Relaxed crystal structures

Pd2Au7P (P-6m2), relaxed in r2SCAN:
{"group": "P-6m2", "cell": {"a": 3.017, "c": 21.416}, "sites": [["P", "1e", "2/3", "1/3", 0], ["Pd", "2g", 0, 0, 0.075], ["Au", "2h", "1/3", "2/3", 0.1804], ["Au", "2i", "2/3", "1/3", 0.2871], ["Au", "2g", 0, 0, 0.3931], ["Au", "1d", "1/3", "2/3", 0.5]]}

Pd2Au7P (Cmcm), relaxed in r2SCAN:
{"group": "Cmcm", "cell": {"a": 3.156, "b": 11.401, "c": 18.766}, "sites": [["P", "4c", 0, 0.6534, 0.25], ["Au", "4c", 0, 0.3927, 0.25], ["Pd", "8f", 0, 1.0636, 0.1743], ["Au", "8f", 0, 0.7839, 0.1431], ["Au", "8f", 0, 0.452, 0.07], ["Au", "8f", 0, 0.1638, 0.0365]]}

Pd2Au7P (Cmmm), no spin, relaxed in r2SCAN:
{"group": "Cmmm", "cell": {"a": 4.057, "b": 40.957, "c": 4.091}, "sites": [["Au", "2b", 0.5, 0, 0], ["Au", "2d", 0, 0, 0.5], ["Au", "4i", 0, 0.0511, 0], ["Au", "4j", 0, 0.5515, 0.5], ["Pd", "4i", 0, 0.6016, 0], ["Pd", "4j", 0, 0.1018, 0.5], ["P", "4i", 0, 0.1313, 0], ["Au", "4i", 0, 0.672, 0], ["Au", "4j", 0, 0.172, 0.5], ["Au", "4i", 0, 0.2235, 0], ["Au", "4j", 0, 0.7249, 0.5]]}

Pd2Au7P (Amm2), no spin, relaxed in r2SCAN:
{"group": "Amm2", "cell": {"a": 3.494, "b": 3.313, "c": 29.119}, "sites": [["Pd", "2a", 0, 0, 0], ["P", "2b", 0.5, 0, 0.5268], ["Pd", "2a", 0, 0, 0.5795], ["Au", "2b", 0.5, 0, 0.1311], ["Au", "2a", 0, 0, 0.6822], ["Au", "2b", 0.5, 0, 0.2353], ["Au", "2a", 0, 0, 0.7866], ["Au", "2b", 0.5, 0, 0.3393], ["Au", "2a", 0, 0, 0.8914], ["Au", "2b", 0.5, 0, 0.4427]]}

Li3Zn2PN4 (I-42m), relaxed in r2SCAN:
{"group": "I-42m", "cell": {"a": 4.663, "c": 8.693}, "sites": [["P", "2a", 0, 0, 0], ["Li", "2b", 0, 0, 0.5], ["Zn", "4d", 0, 0.5, 0.25], ["Li", "4e", 0, 0, 0.2731], ["N", "8i", 0.2064, 0.2064, 0.1151]]}

Pt3Cu6Zn9P2 (Amm2), relaxed in r2SCAN:
{"group": "Amm2", "cell": {"a": 3.951, "b": 3.975, "c": 35.566}, "sites": [["Cu", "2b", 0.5, 0, 0], ["Zn", "2a", 0, 0, 0.501], ["P", "2a", 0, 0, 0.0403], ["Zn", "2b", 0.5, 0, 0.0872], ["Zn", "2a", 0, 0, 0.5888], ["Pt", "2a", 0, 0, 0.1406], ["Pt", "2b", 0.5, 0, 0.635], ["Zn", "2b", 0.5, 0, 0.1876], ["Zn", "2a", 0, 0, 0.688], ["Cu", "2a", 0, 0, 0.2324], ["Cu", "2b", 0.5, 0, 0.7324], ["Cu", "2b", 0.5, 0, 0.274], ["Cu", "2a", 0, 0, 0.7747], ["Zn", "2a", 0, 0, 0.3182], ["Zn", "2b", 0.5, 0, 0.818], ["Cu", "2b", 0.5, 0, 0.3632], ["Pt", "2a", 0, 0, 0.8684], ["Zn", "2a", 0, 0, 0.4139], ["Zn", "2b", 0.5, 0, 0.9157], ["P", "2b", 0.5, 0, 0.4608]]}

ZrCu2Zn3P4 (P2/m), relaxed in r2SCAN:
{"group": "P2/m", "cell": {"a": 6.76, "b": 3.868, "c": 12.976, "beta": 99.53}, "sites": [["Zr", "1c", 0, 0, 0.5], ["Zr", "1h", 0.5, 0.5, 0.5], ["Zn", "2m", 0.2044, 0, 0.9558], ["P", "2m", 0.1866, 0, 0.1326], ["P", "2n", 0.6961, 0.5, 0.1349], ["Zn", "2m", 0.5288, 0, 0.1863], ["Zn", "2n", 0.049, 0.5, 0.1863], ["Cu", "2m", 0.281, 0, 0.3334], ["Cu", "2n", 0.7818, 0.5, 0.3238], ["P", "2m", 0.6298, 0, 0.3801], ["P", "2n", 0.13, 0.5, 0.3829]]}

Ni2Au7P (P-6m2), no spin, relaxed in r2SCAN:
{"group": "P-6m2", "cell": {"a": 2.993, "c": 20.53}, "sites": [["P", "1e", "2/3", "1/3", 0], ["Ni", "2g", 0, 0, 0.0642], ["Au", "2h", "1/3", "2/3", 0.1627], ["Au", "2i", "2/3", "1/3", 0.2755], ["Au", "2g", 0, 0, 0.3875], ["Au", "1d", "1/3", "2/3", 0.5]]}

Ni2Au7P (P63/mmc), relaxed in r2SCAN:
{"group": "P6_3/mmc", "cell": {"a": 2.999, "c": 40.898}, "sites": [["Au", "2a", 0, 0, 0], ["Au", "4f", "1/3", "2/3", 0.056], ["Au", "4f", "2/3", "1/3", 0.1121], ["Au", "4e", 0, 0, 0.1686], ["Ni", "4f", "1/3", "2/3", 0.2179], ["P", "2d", "2/3", "1/3", 0.25]]}
